Relaxed point defects in Ba5Bi5O13 (C2)

Each is one defect in a periodic cell, named by the atoms that it adds and removes. Nearby atoms may have rearranged, and its site needn't be the most stable one. Unless it was free, the lattice is the bulk crystal's, which may come from another functional.

One interstitial Zn atom (Ba30Bi30O78Zn), loosely relaxed in r2SCAN:
139
Lattice="-5.5863 8.9523 0.0346 -5.5863 -8.9523 0.0346 -4.9305 0 25.2666" pbc="T T T"
O -4.389 -0.9 0.989
O -4.341 5.032 1.004
O -4.383 2.082 1.106
Ba -7.447 -5.475 1.226
O -4.453 -3.861 1.176
Ba -1.888 -2.457 1.182
Ba -7.48 0.532 1.186
O -9.875 2.136 1.175
O -9.989 -0.967 1.341
O -7.1 -2.43 1.508
O -7.038 3.547 1.499
O -1.653 0.403 1.582
Bi -3.716 0.354 2.545
Bi -9.352 -2.646 2.622
Bi -9.282 3.466 2.636
O -5.794 0.458 3.516
O -5.724 6.28 3.582
O -5.593 -5.555 3.682
O -8.735 -4.599 3.724
O -3.322 -1.493 3.722
Ba -11.124 0.298 3.683
Ba -5.577 3.219 3.739
Ba -5.667 -2.759 3.82
O -8.726 1.703 3.83
Bi -7.592 0.09 4.812
Bi -7.585 6.082 5.028
Bi -7.598 -5.91 5.094
O -6.931 7.975 5.756
O -6.799 1.79 5.981
O -7.002 -4.119 6.102
O -6.325 -1.168 6.225
Ba -3.972 -0.005 6.199
O -9.332 -0.004 6.307
O -3.812 2.821 6.275
Ba -9.582 2.907 6.283
O -3.888 -3.12 6.448
Ba -9.443 -2.826 6.439
O -6.305 5.108 6.573
O -6.384 -7.092 6.775
Bi -5.86 3.064 7.491
Bi -5.918 -3.003 7.6
Bi -11.604 -0.158 7.577
Ba -7.479 0.237 8.261
O -2.38 -0.239 8.471
O -7.858 2.953 8.502
O -8.044 -2.403 8.748
O -5.119 1.341 8.862
Ba -8.047 5.599 8.881
Ba -8.08 -6.574 8.955
O -5.293 -4.589 9.086
O -11.007 -1.85 9.293
Bi -10.067 2.441 9.95
Zn -9.214 -1.296 9.953
Bi -4.425 -0.578 10.016
Bi -10.232 -3.846 10.124
O -8.881 0.437 10.715
O -8.821 -5.214 11.065
O -8.879 6.759 11.121
O -3.38 0.696 11.275
O -11.713 2.2 11.332
Ba -6.527 -3.535 11.381
Ba -6.493 2.242 11.407
O -9.02 3.444 11.419
O -6.23 4.961 11.45
O -9.308 -2.517 11.501
Ba -12.096 -0.608 11.545
O -6.033 -0.626 11.47
Bi -8.265 -6.478 12.741
Bi -8.309 5.372 12.721
Bi -8.215 -0.556 12.797
O -7.732 1.362 13.632
O -4.696 2.522 13.641
O -7.693 -4.561 13.731
Ba -4.471 -0.614 13.667
O -10.227 -0.391 13.695
Ba -10.202 2.384 13.69
O -10.341 5.543 13.655
Ba -10.224 -3.626 13.793
O -7.604 7.229 13.763
O -6.998 -1.547 14.598
O -12.631 1.278 14.579
O -7.068 4.286 14.577
Bi -6.376 -3.446 15.244
Bi -11.922 -0.523 15.331
Bi -6.37 2.468 15.262
Ba -8.245 -6.356 16.68
Ba -8.272 -0.352 16.731
Ba -8.233 5.61 16.677
O -10.675 -5.298 16.762
O -8.118 -3.387 16.803
O -5.067 -2.341 16.81
O -13.632 -0.478 16.829
O -10.698 0.702 16.839
O -8.096 2.533 16.799
Bi -10.124 -3.313 17.725
Bi -4.555 -0.326 17.651
Bi -10.128 2.673 17.693
O -6.562 -0.308 18.882
O -9.574 -7.463 19.003
O -12.219 -3.314 19.019
Ba -6.431 -3.197 18.999
O -9.563 -1.503 19.048
Ba -12.017 -0.212 19.04
O -12.218 2.677 18.993
Ba -6.449 2.755 18.981
O -9.557 4.441 19.074
O -9.217 -4.381 19.343
O -9.221 1.559 19.287
O -9.193 7.586 19.319
Bi -8.408 5.891 20.342
Bi -8.395 -6.067 20.357
Bi -8.402 -0.086 20.375
Ba -4.79 0.126 21.403
Ba -10.372 3.056 21.421
Ba -10.375 -2.851 21.473
O -7.215 1.534 21.472
O -7.17 -4.591 21.558
O -12.753 -1.529 21.591
O -10.168 0.208 21.749
O -10.33 6.288 21.771
O -10.269 -5.704 21.872
Bi -6.672 -2.688 22.675
Bi -12.287 0.303 22.701
Bi -6.688 3.328 22.652
O -14.328 0.33 23.679
O -9.009 3.566 23.725
O -8.972 -2.495 23.809
Ba -8.549 -5.49 24.109
Ba -14.137 -2.486 24.101
O -6.051 -1.058 24.087
Ba -8.561 0.474 24.064
O -11.64 -3.917 24.186
O -11.616 2.023 24.19
O -6.289 2.077 24.227
O -11.661 -0.916 24.31
O -11.738 5.01 24.325
Bi -10.486 -8.503 25.237
Bi -10.476 3.463 25.247
Bi -10.505 -2.495 25.276

One interstitial Zn atom (Ba30Bi30O78Zn, charge +1, atomic moments summing to 0.9 μB), loosely relaxed in r2SCAN:
139
Lattice="-5.5863 8.9523 0.0346 -5.5863 -8.9523 0.0346 -4.9305 0 25.2666" pbc="T T T"
Bi -5.555 -8.485 0.053
Bi -5.558 -2.55 0.074
O -4.411 5.048 0.948
O -4.239 -0.939 1.085
O -9.937 2.02 1.093
O -4.48 2.006 1.073
O -4.365 -3.988 1.238
Ba -1.898 -2.499 1.174
O -9.985 -0.951 1.173
Ba -7.51 0.456 1.228
Ba -7.522 -5.488 1.288
O -1.48 0.541 1.506
O -7.105 3.492 1.464
O -7.185 -2.543 1.616
Bi -9.421 -2.699 2.611
Bi -3.826 0.381 2.623
Bi -9.404 3.318 2.656
O -5.797 0.335 3.5
O -5.787 6.356 3.542
O -5.716 -5.545 3.624
O -9.031 -4.558 3.724
Ba -5.814 3.117 3.836
Ba -5.715 -2.774 3.91
O -3.309 -1.314 3.924
Ba -11.303 0.159 3.857
O -8.821 1.442 3.906
Bi -7.768 5.942 4.922
Bi -7.816 -5.921 5.128
Bi -7.709 -0.07 5.081
O -6.56 -7.554 6.031
O -7.194 -4.094 6.059
O -6.753 1.54 6.08
O -6.821 7.45 6.116
O -3.901 -3.262 6.23
O -6.561 4.527 6.184
Ba -9.852 -3.015 6.321
Ba -4.136 -0.117 6.331
Ba -9.744 2.826 6.271
O -9.438 -0.189 6.425
O -3.921 2.735 6.465
O -6.49 -1.351 6.681
Bi -11.652 -0.125 7.603
Bi -6.048 2.832 7.617
Bi -6.129 -3.308 7.742
O -6.013 -5.585 8.429
O -8.164 2.684 8.445
O -2.453 -0.218 8.507
Ba -7.878 5.862 8.549
O -10.97 -2.102 8.684
Ba -7.829 -0.18 8.767
O -5.371 1.11 8.964
O -7.793 -2.939 9.093
Ba -8.384 -6.556 9.183
Bi -10.417 2.333 9.916
Bi -9.975 -3.571 10.017
Bi -4.387 -0.681 10.042
Zn -7.873 3.257 10.309
O -9.641 4.161 10.587
O -6.433 4.464 10.583
O -8.492 6.864 11.052
O -3.451 0.709 11.267
O -8.348 1.589 11.345
O -5.977 -0.805 11.541
O -8.966 -5.178 11.606
Ba -6.418 -3.646 11.595
O -9.891 -2.223 11.562
Ba -11.977 -0.577 11.632
O -11.741 2.334 11.583
Ba -5.656 2.198 11.912
Bi -8.035 -0.428 12.61
Bi -8.111 5.421 12.596
Bi -7.968 -6.603 13.028
O -10.048 5.4 13.69
O -7.418 7.09 13.748
Ba -4.439 -0.723 13.82
Ba -9.643 2.475 13.777
Ba -9.849 -3.466 13.898
O -7.526 -4.757 13.955
O -9.866 -0.298 14.007
O -7.088 0.894 13.986
O -6.582 3.99 14.019
O -7.109 -2.026 14.093
O -4.233 2.118 14.367
O -11.997 1.712 14.879
Bi -6.197 -3.507 15.281
Bi -6.172 2.545 15.436
Bi -11.611 -0.244 15.487
O -5.079 -1.827 16.308
Ba -7.929 -0.425 16.303
O -8.395 3.027 16.286
Ba -8.156 5.769 16.5
Ba -8.224 -6.144 16.696
O -7.979 -3.205 16.744
O -10.731 -4.962 16.78
O -13.549 -0.154 16.864
O -10.339 0.476 17.082
Bi -4.418 -0.114 17.663
Bi -10.059 2.757 17.672
Bi -10.057 -3.03 17.766
O -9.628 4.767 18.664
O -12.183 -3.093 18.882
O -6.588 -0.199 18.885
Ba -6.444 -3.03 19.011
O -9.539 -7.331 19.078
Ba -12.001 -0.15 19.137
O -12.196 2.754 19.117
Ba -6.23 3.013 19.079
O -9.253 -4.388 19.23
O -9.457 -1.586 19.321
O -8.903 1.994 19.309
O -9.207 7.646 19.277
Bi -8.304 0.137 20.239
Bi -8.404 5.933 20.236
Bi -8.352 -5.949 20.378
O -7.227 -4.31 21.45
Ba -4.701 0.145 21.443
O -12.856 -1.52 21.536
Ba -10.422 3.234 21.483
Ba -10.348 -2.77 21.555
O -10.369 -5.551 21.748
O -10.353 0.421 21.736
O -7.057 1.37 21.666
O -10.268 6.269 21.715
Bi -6.672 -2.605 22.703
Bi -12.276 0.358 22.714
Bi -6.671 3.289 22.734
O -8.816 -2.513 23.776
O -9.004 3.501 23.777
O -14.569 0.569 23.856
Ba -8.588 -5.463 24.129
Ba -14.118 -2.509 24.093
Ba -8.559 0.455 24.091
O -11.696 2.099 24.086
O -11.639 -4.014 24.179
O -6.004 -0.962 24.183
O -11.714 -0.899 24.26
O -11.71 5.03 24.275
O -6.103 2.059 24.354
Bi -10.516 3.444 25.258

One interstitial B atom (BBa30Bi30O78, charge +3), loosely relaxed in r2SCAN:
139
Lattice="-5.5863 8.9523 0.0346 -5.5863 -8.9523 0.0346 -4.9305 0 25.2666" pbc="T T T"
Bi -5.592 -2.48 0.068
O -4.397 -0.882 1.026
O -4.429 5.097 0.984
O -10.005 2.094 1.067
O -4.45 -3.859 1.217
Ba -1.941 -2.451 1.164
O -10.043 -0.892 1.176
O -4.49 2.096 1.185
Ba -7.537 -5.448 1.253
Ba -7.525 0.525 1.255
O -1.534 0.565 1.458
O -7.137 3.575 1.517
O -7.112 -2.399 1.571
Bi -9.447 -2.622 2.612
Bi -3.827 0.382 2.601
Bi -9.445 3.357 2.642
O -5.793 -5.543 3.606
O -5.717 0.443 3.622
O -5.798 6.399 3.593
O -8.953 -4.413 3.769
O -3.331 -1.372 3.84
Ba -11.267 0.257 3.831
O -8.827 1.56 3.818
Ba -5.75 3.193 3.828
Ba -5.717 -2.763 3.895
Bi -7.704 6.001 4.95
Bi -7.732 -5.899 5.071
Bi -7.652 0.013 5.054
O -6.424 -7.361 6.066
O -7.1 -4.136 6.086
O -6.958 1.711 6.12
O -6.969 7.631 6.112
Ba -9.714 -2.966 6.27
O -9.441 -0.184 6.325
Ba -4.061 -0.09 6.346
Ba -9.621 2.876 6.34
O -6.475 4.708 6.288
O -3.944 -3.237 6.367
O -3.902 2.76 6.483
O -6.488 -1.283 6.55
Bi -11.502 -0.047 7.572
Bi -5.882 2.871 7.594
Bi -5.964 -3.304 7.697
O -5.662 -5.36 8.544
Ba -7.712 6.107 8.496
O -10.776 -1.974 8.581
O -2.267 -0.115 8.603
Ba -7.75 -0.249 8.749
O -5.268 1.109 8.821
O -8.135 2.601 8.755
Ba -8.17 -6.48 9.128
O -7.787 -2.948 9.227
B -7.935 3.483 9.81
Bi -9.786 -3.485 9.962
Bi -4.335 -0.637 10.009
Bi -10.297 2.148 10.031
O -6.731 4.081 10.02
O -9.026 3.781 10.616
O -3.486 0.818 11.232
O -8.639 6.875 11.205
O -6.03 -0.672 11.362
O -8.98 -5.009 11.546
O -9.003 1.02 11.517
O -11.698 2.581 11.533
Ba -6.273 -3.642 11.639
O -10.044 -2.248 11.574
Ba -11.996 -0.526 11.781
Ba -5.93 2.107 11.765
Bi -7.999 5.327 12.625
Bi -8.159 -0.668 12.679
Bi -8.082 -6.573 12.877
O -9.841 5.096 13.654
Ba -4.397 -0.782 13.774
Ba -9.854 -3.629 13.941
Ba -9.79 2.267 13.892
O -7.422 6.949 13.928
O -6.801 -2.17 13.998
O -7.309 0.856 13.968
O -6.674 3.836 13.98
O -12.184 0.949 14.146
O -4.318 2.031 14.149
O -7.493 -4.967 14.19
O -9.79 -0.823 14.228
Bi -6.18 -3.574 15.371
Bi -6.168 2.395 15.37
Bi -11.714 -0.568 15.45
O -4.97 -1.926 16.359
Ba -8.087 -0.433 16.417
Ba -8.149 5.61 16.443
O -8.194 2.898 16.544
Ba -8.224 -6.265 16.607
O -10.683 -4.991 16.616
O -7.914 -3.198 16.702
O -10.535 0.817 16.703
O -13.606 -0.079 16.781
Bi -4.415 -0.182 17.655
Bi -10.057 2.767 17.695
Bi -10.076 -3.14 17.768
O -9.553 4.749 18.819
O -12.129 -3.178 18.89
O -6.615 -0.233 18.94
O -9.606 -7.22 18.96
Ba -6.405 -3.091 19.011
O -12.211 2.783 19.045
Ba -6.4 2.903 18.962
O -9.582 -1.325 19.051
Ba -11.961 -0.062 19.051
O -9.122 -4.24 19.311
O -9.064 1.788 19.316
O -9.083 7.72 19.309
Bi -8.34 5.972 20.245
Bi -8.368 -5.965 20.327
Bi -8.318 0.028 20.279
Ba -4.754 0.207 21.413
O -7.166 -4.394 21.48
Ba -10.326 -2.741 21.501
O -12.75 -1.457 21.538
O -7.11 1.597 21.475
Ba -10.353 3.196 21.464
O -10.288 6.339 21.734
O -10.315 -5.493 21.806
O -10.327 0.437 21.795
Bi -6.632 -2.63 22.678
Bi -12.244 0.347 22.745
Bi -6.648 3.353 22.701
O -14.584 0.587 23.838
O -9.015 3.534 23.819
O -8.985 -2.422 23.855
Ba -8.587 -5.442 24.103
Ba -14.16 -2.476 24.099
O -6.048 -0.907 24.11
Ba -8.576 0.518 24.089
O -11.657 -3.894 24.24
O -11.682 2.078 24.186
O -11.711 -0.908 24.345
O -6.135 2.088 24.295
O -11.715 5.064 24.309
Bi -10.521 -8.449 25.277
Bi -10.536 3.481 25.296

One interstitial B atom (BBa30Bi30O78, charge +1), loosely relaxed in r2SCAN:
139
Lattice="-5.5863 8.9523 0.0346 -5.5863 -8.9523 0.0346 -4.9305 0 25.2666" pbc="T T T"
Bi -5.611 3.509 0.038
Bi -5.609 -2.485 0.078
O -4.426 5.112 0.993
O -10.011 -0.891 1.107
O -4.241 -0.831 1.137
O -9.951 2.079 1.079
Ba -1.926 -2.427 1.167
Ba -7.498 0.538 1.246
O -4.504 2.122 1.201
Ba -7.515 -5.422 1.261
O -4.42 -3.939 1.299
O -1.475 0.611 1.494
O -7.132 3.597 1.538
O -7.275 -2.538 1.744
Bi -9.342 -2.606 2.596
Bi -9.397 3.365 2.649
Bi -3.744 0.453 2.657
O -5.691 0.417 3.613
O -5.752 -5.55 3.653
O -8.932 -4.418 3.75
O -5.899 6.354 3.655
Ba -11.203 0.22 3.805
O -8.768 1.408 3.785
Ba -5.7 3.194 3.817
Ba -5.624 -2.735 3.868
O -3.256 -1.306 3.905
Bi -7.623 6.017 4.916
Bi -7.596 -0.011 5.044
Bi -7.666 -5.851 5.072
O -6.425 -7.451 5.968
O -7.067 -4.075 6.085
O -6.924 1.704 6.104
O -6.968 7.588 6.207
Ba -9.691 -2.97 6.285
O -9.389 -0.216 6.339
Ba -9.59 2.837 6.318
O -6.439 4.698 6.271
Ba -3.978 -0.04 6.361
O -4.022 -3.339 6.527
O -3.897 2.782 6.513
O -6.362 -1.289 6.654
Bi -11.476 -0.019 7.576
Bi -5.872 2.873 7.589
Bi -5.868 -3.303 7.689
O -5.673 -5.499 8.437
Ba -7.688 6.123 8.515
O -10.75 -1.947 8.597
O -2.223 -0.049 8.635
Ba -7.733 -0.299 8.758
O -8.168 2.521 8.777
O -5.237 1.153 8.868
Ba -8.195 -6.42 9.2
O -7.869 -2.928 9.423
B -7.98 3.449 9.792
Bi -9.844 -3.456 10.036
Bi -4.331 -0.613 10.003
Bi -10.341 2.138 10.022
O -6.777 4.045 9.999
O -9.078 3.794 10.572
O -8.604 6.882 11.16
O -6.031 -0.671 11.343
O -3.499 0.812 11.276
O -6.221 -6.314 11.419
O -9.093 -5.032 11.643
Ba -6.288 -3.601 11.632
O -9.082 1.039 11.625
O -10.158 -2.236 11.659
Ba -12.028 -0.458 11.802
Ba -5.941 2.109 11.773
Bi -7.966 5.356 12.588
Bi -8.208 -0.677 12.71
Bi -8.11 -6.552 12.938
O -9.818 5.102 13.561
Ba -4.424 -0.783 13.757
Ba -9.726 2.322 13.927
O -7.442 6.973 13.923
Ba -9.915 -3.635 13.985
O -6.793 -2.193 13.979
O -7.302 0.814 13.997
O -6.748 3.798 13.995
O -12.089 1.008 14.166
O -4.357 2.024 14.178
O -7.565 -4.955 14.261
O -9.764 -0.865 14.303
Bi -6.151 -3.585 15.371
Bi -6.193 2.388 15.406
Bi -11.725 -0.529 15.476
O -4.926 -1.913 16.291
Ba -8.065 -0.471 16.43
O -8.252 2.898 16.546
Ba -8.164 5.599 16.473
O -10.732 -4.97 16.6
Ba -8.279 -6.162 16.709
O -7.783 -3.208 16.728
O -13.622 0.016 16.779
O -10.509 0.728 16.812
Bi -4.441 -0.171 17.622
Bi -10.096 2.748 17.732
Bi -10.148 -3.078 17.788
O -12.08 -3.191 18.774
O -9.601 4.728 18.812
O -9.659 -7.259 18.992
O -6.655 -0.272 18.955
Ba -6.42 2.945 19.013
Ba -6.443 -3.089 19.072
Ba -12.04 -0.064 19.085
O -12.226 2.74 19.139
O -9.125 -4.286 19.22
O -9.672 -1.386 19.166
O -9.094 7.679 19.22
O -9.063 1.829 19.362
Bi -8.357 0.046 20.323
Bi -8.442 5.963 20.296
Bi -8.449 -5.949 20.37
Ba -4.785 0.13 21.373
O -7.256 -4.389 21.545
Ba -10.423 -2.699 21.54
O -12.876 -1.4 21.52
O -7.089 1.483 21.533
Ba -10.452 3.209 21.519
O -10.196 6.228 21.594
O -10.409 -5.441 21.732
O -10.343 0.403 21.855
Bi -6.77 -2.59 22.716
Bi -12.327 0.418 22.723
Bi -6.709 3.358 22.707
O -8.764 -2.546 23.694
O -14.638 0.652 23.771
O -9.023 3.52 23.826
Ba -8.626 -5.403 24.099
Ba -14.196 -2.467 24.085
Ba -8.583 0.538 24.135
O -11.681 -3.974 24.182
O -6.066 -0.894 24.155
O -11.717 2.131 24.188
O -11.88 -0.861 24.269
O -6.153 2.097 24.31
O -11.672 5.106 24.297
Bi -10.512 -8.424 25.268

One interstitial B atom (BBa30Bi30O78, charge +2, atomic moments summing to 0.9 μB), loosely relaxed in r2SCAN:
139
Lattice="-5.5863 8.9523 0.0346 -5.5863 -8.9523 0.0346 -4.9305 0 25.2666" pbc="T T T"
Bi -5.572 3.338 0.108
O -4.675 -0.818 0.888
O -4.553 -4.079 0.964
Ba -1.94 -2.602 1.047
O -9.99 1.961 1.1
O -4.34 5.021 1.071
Ba -7.554 -5.537 1.216
O -10.073 -0.961 1.236
Ba -7.479 0.428 1.25
O -1.571 0.457 1.363
O -4.488 1.966 1.45
O -7.166 -2.549 1.553
O -7.284 3.492 1.583
Bi -3.849 0.075 2.621
Bi -9.418 3.354 2.584
Bi -9.453 -2.692 2.673
O -3.553 -2.055 3.233
O -5.912 6.224 3.505
O -5.83 -5.734 3.598
Ba -11.218 0.307 3.623
O -5.661 0.201 3.736
O -8.76 1.607 3.758
Ba -5.748 3.031 3.835
O -8.877 -4.473 3.892
Ba -5.909 -2.959 3.951
Bi -7.729 5.966 4.763
Bi -7.771 -6.089 5.015
Bi -7.782 -0.04 4.999
O -1.912 -0.988 5.303
O -6.882 1.638 6.034
O -7.046 -4.426 6.144
Ba -4.378 -0.168 6.316
O -9.461 -0.044 6.337
O -3.932 2.697 6.326
Ba -9.685 2.804 6.349
O -6.815 -1.481 6.426
O -6.58 4.786 6.406
O -6.478 -7.385 6.477
Ba -9.605 -3.296 6.464
O -4.222 -3.183 6.488
Bi -11.848 -0.459 7.172
Bi -6.006 2.773 7.635
Bi -6.029 -3.306 7.662
O -2.489 -0.405 8.282
O -5.379 -5.184 8.567
Ba -7.919 -0.093 8.64
O -5.49 0.834 8.583
O -7.992 2.674 8.564
Ba -8.075 5.581 8.633
Ba -7.729 -6.558 8.716
O -11.057 -2.5 8.776
O -8.396 -3.868 8.898
O -10.729 -0.189 9.401
B -10.615 -1.511 9.625
Bi -4.267 -0.472 10.062
Bi -9.832 2.582 10.217
Bi -9.913 -4.067 10.257
O -10.017 -1.968 10.808
O -3.553 1.322 10.84
O -9.103 4.427 10.918
O -5.994 -0.514 11.478
Ba -6.008 -3.558 11.739
O -11.54 2.647 11.702
O -8.601 7.373 11.671
O -8.672 1.267 11.766
Ba -6.151 2.125 11.812
O -8.7 -4.393 11.95
Ba -11.85 -0.218 11.987
Bi -8.048 -0.619 12.744
Bi -7.916 5.512 12.652
Bi -8.025 -6.408 12.867
O -9.656 5.211 13.806
Ba -4.322 -0.683 13.93
O -6.724 -2.182 14.003
Ba -9.737 2.368 14.04
O -6.78 3.798 13.97
O -9.914 -0.721 14.101
O -7.209 0.732 14.146
O -4.349 2.134 14.052
O -7.268 6.955 14.193
Ba -9.777 -3.54 14.259
O -12.375 1.038 14.287
O -7.459 -5.01 14.366
Bi -6.123 2.439 15.398
Bi -6.175 -3.522 15.468
Bi -11.735 -0.511 15.521
O -10.637 -4.923 16.543
O -4.988 -1.912 16.459
Ba -8.169 5.618 16.467
Ba -8.166 -6.337 16.608
Ba -8.151 -0.331 16.56
O -7.94 -3.091 16.661
O -10.537 0.99 16.664
O -8.13 2.883 16.661
O -13.647 -0.11 16.826
Bi -4.47 -0.167 17.73
Bi -10.145 -3.118 17.846
Bi -10.067 2.829 17.778
O -9.649 -7.167 18.933
O -12.117 -3.218 18.915
O -9.602 4.82 18.857
Ba -6.444 -3.083 19.044
O -9.651 -1.237 18.984
O -6.647 -0.225 18.967
O -12.226 2.788 19.007
Ba -6.444 2.907 19.021
Ba -12.024 -0.048 19.111
O -9.102 -4.189 19.35
O -9.093 1.815 19.401
O -9.111 7.759 19.377
Bi -8.406 -5.974 20.333
Bi -8.387 0.013 20.336
Bi -8.412 5.972 20.312
O -7.197 -4.45 21.488
O -12.768 -1.484 21.505
Ba -4.794 0.19 21.466
O -7.157 1.494 21.543
Ba -10.395 -2.79 21.551
Ba -10.4 3.17 21.606
O -10.326 -5.585 21.733
O -10.29 6.267 21.702
O -10.335 0.37 21.809
Bi -6.676 -2.668 22.648
Bi -6.694 3.307 22.703
Bi -12.284 0.306 22.757
O -8.988 -2.448 23.823
O -14.543 0.491 23.841
O -8.829 3.311 23.847
O -5.988 -0.956 24.042
Ba -8.588 -5.548 24.083
O -11.708 -3.901 24.105
Ba -8.539 0.46 24.086
Ba -14.206 -2.559 24.151
O -11.657 1.894 24.21
O -11.671 4.979 24.172
O -11.597 -6.883 24.296
O -11.842 -1.048 24.3
Bi -10.497 -8.516 25.261
Bi -10.573 -2.552 25.288

One interstitial N atom (Ba30Bi30NO78, charge -3), loosely relaxed in r2SCAN:
139
Lattice="-5.5863 8.9523 0.0346 -5.5863 -8.9523 0.0346 -4.9305 0 25.2666" pbc="T T T"
O -4.522 -4.37 0.735
Ba -2.053 -2.863 0.733
O -9.493 -1.057 0.724
Ba -7.338 0.577 1.042
O -4.011 1.894 0.965
Ba -7.258 -5.426 1.081
O -3.968 -1.045 1.079
O -3.947 4.994 1.091
O -7.328 3.343 1.647
O -7.023 -2.503 1.806
O -9.887 1.706 1.767
Bi -9.032 -2.426 2.402
O -6.485 7.907 2.464
Bi -3.689 0.316 2.628
Bi -9.28 3.499 2.612
O -6.268 5.901 3.239
O -5.647 0.663 3.286
N -5.875 7.121 3.304
O -5.988 -5.578 3.734
Ba -5.848 3.236 3.962
Ba -5.864 -2.818 4.122
O -8.7 -3.86 4.204
O -3.667 -1.3 4.243
Ba -11.011 0.775 4.201
O -8.53 2.258 4.395
Bi -7.635 0.252 5.016
Bi -7.807 -5.751 5.073
Bi -8.004 6.078 5.317
O -6.81 7.691 6.056
O -6.409 1.588 6.16
O -6.689 -4.345 6.31
O -6.57 -1.254 6.268
O -9.348 0.065 6.304
O -6.55 4.653 6.325
O -6.617 -7.193 6.407
Ba -9.801 -2.9 6.387
Ba -4.14 0.127 6.467
Ba -9.823 3.111 6.577
O -3.918 3.139 6.61
O -3.868 -3.025 6.815
Bi -6.003 2.993 7.727
Bi -6.177 -2.945 7.831
Bi -11.744 -0.14 7.814
O -8.236 -2.923 8.522
O -8.086 2.812 8.59
Ba -7.905 -0.098 8.732
O -2.426 0.222 8.654
Ba -7.917 -6.036 8.781
O -5.474 1.078 8.929
O -5.524 -4.676 9.069
O -11.48 -1.936 9.092
Ba -8.175 5.46 9.285
Bi -4.467 -0.579 10.038
Bi -10.095 2.366 10.037
Bi -10.082 -3.492 10.069
O -6.399 -1.017 10.909
O -8.875 0.843 11.068
O -8.739 -4.937 11.215
O -6.228 5.001 11.336
O -11.742 2.066 11.404
O -9.285 3.725 11.355
O -9.552 -2.095 11.497
Ba -6.327 2.298 11.492
O -9.059 6.742 11.52
O -4.049 0.747 11.559
Ba -6.108 -3.647 11.669
Ba -11.915 -0.715 11.666
Bi -8.172 -6.579 12.587
Bi -8.14 -0.57 12.573
Bi -8.077 5.228 12.882
O -7.503 1.341 13.705
Ba -9.8 -3.626 13.766
Ba -4.27 -0.697 13.835
Ba -10.124 2.26 13.752
O -7.458 7.063 13.847
O -7.268 -5 13.875
O -10 -0.6 13.917
O -4.394 2.508 13.938
O -6.726 -2.017 13.984
O -12.591 0.894 14.129
O -9.914 5.133 14.208
O -6.608 4.441 14.659
Bi -6.262 -3.531 15.33
Bi -11.81 -0.614 15.327
Bi -6.205 2.518 15.338
Ba -8.08 -6.448 16.237
O -8.3 -3.075 16.372
Ba -8.302 -0.309 16.386
O -10.743 1.026 16.422
O -5.175 -2.008 16.571
O -13.707 -0.239 16.628
Ba -8.306 5.665 16.552
O -8.054 2.749 16.737
O -10.465 -5.459 16.941
Bi -10.201 -3.297 17.566
Bi -4.592 -0.114 17.61
Bi -10.143 2.819 17.638
O -9.719 -1.256 18.614
O -6.671 -0.225 18.712
O -12.25 2.718 18.701
O -12.224 -3.284 18.865
Ba -6.464 -3.022 18.863
Ba -12.122 -0.109 18.918
O -9.717 4.665 18.901
Ba -6.489 2.803 18.977
O -9.204 7.595 19.107
O -9.66 -7.51 19.184
O -9.116 -4.088 19.229
O -9.24 1.741 19.27
Bi -8.419 -5.904 20.149
Bi -8.484 -0.06 20.146
Bi -8.439 5.94 20.216
O -7.172 -4.437 21.336
Ba -10.46 -2.782 21.421
O -12.863 -1.41 21.385
Ba -4.773 0.184 21.406
O -7.22 1.317 21.443
Ba -10.42 3.231 21.47
O -10.21 -5.635 21.639
O -10.283 0.222 21.612
O -10.251 6.312 21.586
Bi -6.68 -2.601 22.49
Bi -12.241 0.395 22.577
Bi -6.697 3.289 22.562
O -8.796 -2.586 23.61
O -8.803 3.435 23.579
O -14.517 0.681 23.739
Ba -8.512 -5.548 23.809
O -11.68 -3.92 23.914
Ba -14.113 -2.568 23.884
Ba -8.517 0.44 23.939
O -11.639 4.927 23.901
O -11.395 1.902 24.045
O -5.926 -1.11 24.085
O -11.745 -0.942 24.053
O -6.112 2.047 24.122
Bi -10.432 -2.557 25.143
Bi -10.252 3.382 25.231
Bi -10.346 -8.593 25.255
